Relaxed structures from a DFT study of gaseous CH2tBu; name: neopentyl radical

They can include metastable forms and fragments. An ion may have rearranged or come apart. Learned potentials proposed many of the starting structures.

The neutral form of the molecule with SMILES [CH2]C(C)(C)C (5 C and 11 H atoms, doublet), relaxed in ωB97X-D3(BJ):
16
pbc="F F F"
C -0.616 1.416 -0.475
C -0.046 0.091 -0.053
C 1.17 -0.258 -0.926
C 0.4 0.178 1.425
C -1.117 -1.005 -0.19
H 0.045 2.22 -0.816
H -1.657 1.668 -0.251
H 0.885 -0.338 -1.987
H 1.951 0.515 -0.841
H 1.611 -1.22 -0.616
H 0.822 -0.786 1.758
H -0.45 0.424 2.081
H 1.171 0.953 1.56
H -1.999 -0.774 0.429
H -1.451 -1.102 -1.235
H -0.721 -1.981 0.136

The cation of the molecule with SMILES [CH2]C(C)(C)C (5 C and 11 H atoms, charge +1, singlet), relaxed in ωB97X-D3(BJ):
16
pbc="F F F"
C -0.394 1.054 0.165
C -0.061 -0.225 -0.461
C 1.223 -0.388 -1.146
C 0.157 0.939 1.626
C -1.026 -1.327 -0.419
H 0.11 1.892 -0.34
H -1.481 1.215 0.204
H 0.978 -0.161 -2.209
H 1.974 0.353 -0.838
H 1.608 -1.417 -1.125
H -0.322 0.119 2.179
H -0.077 1.884 2.135
H 1.248 0.799 1.641
H -1.735 -1.24 0.418
H -1.63 -1.175 -1.342
H -0.571 -2.324 -0.487

The anion of the molecule with SMILES [CH2]C(C)(C)C (5 C and 11 H atoms, charge -1, singlet), relaxed in ωB97X-D3(BJ):
16
pbc="F F F"
C -0.678 1.406 -0.656
C -0.07 0.11 -0.105
C 1.164 -0.281 -0.938
C 0.382 0.197 1.38
C -1.1 -1.03 -0.205
H 0.068 2.229 -0.556
H -1.555 1.692 -0.03
H 0.873 -0.411 -1.994
H 1.918 0.525 -0.902
H 1.64 -1.215 -0.575
H 0.82 -0.75 1.764
H -0.478 0.461 2.02
H 1.135 0.996 1.497
H -2.008 -0.774 0.371
H -1.405 -1.164 -1.256
H -0.706 -1.991 0.184

The neutral form of the molecule with SMILES [CH]C(C)(C)C (5 C and 10 H atoms, triplet), relaxed in ωB97X-D3(BJ):
15
pbc="F F F"
C 0.293 0.187 1.699
C 0.089 0.015 0.235
C 1.427 -0.348 -0.436
C -0.448 1.333 -0.367
C -0.935 -1.115 -0.015
H -0.384 0.452 2.519
H 2.174 0.445 -0.277
H 1.831 -1.286 -0.025
H 1.286 -0.478 -1.521
H -1.405 1.62 0.098
H 0.269 2.155 -0.215
H -0.617 1.217 -1.451
H -1.106 -1.243 -1.097
H -0.572 -2.07 0.394
H -1.903 -0.884 0.458

The cation of the molecule with SMILES [CH]C(C)(C)C (5 C and 10 H atoms, charge +1, doublet), relaxed in ωB97X-D3(BJ):
15
pbc="F F F"
C -0.815 -0.19 0.652
C 0.127 0.456 -0.201
C 1.201 -0.315 -0.868
C 0.037 1.913 -0.42
C -0.843 -1.614 0.998
H -1.596 0.448 1.088
H 1.879 -0.728 -0.097
H 0.788 -1.188 -1.402
H 1.788 0.301 -1.56
H -0.753 2.405 0.16
H 1.018 2.376 -0.203
H -0.123 2.096 -1.501
H -0.026 -2.211 0.577
H -0.863 -1.717 2.1
H -1.818 -2.032 0.677

The anion of the molecule with SMILES [CH]C(C)(C)C (5 C and 10 H atoms, charge -1, doublet), relaxed in ωB97X-D3(BJ):
15
pbc="F F F"
C 0.412 0.168 1.778
C 0.122 0.014 0.276
C 1.412 -0.355 -0.479
C -0.427 1.327 -0.326
C -0.919 -1.097 0.017
H -0.59 0.434 2.223
H 2.173 0.426 -0.318
H 1.823 -1.294 -0.074
H 1.248 -0.476 -1.571
H -1.386 1.598 0.149
H 0.281 2.152 -0.138
H -0.592 1.255 -1.422
H -1.104 -1.262 -1.066
H -0.572 -2.048 0.456
H -1.882 -0.842 0.494
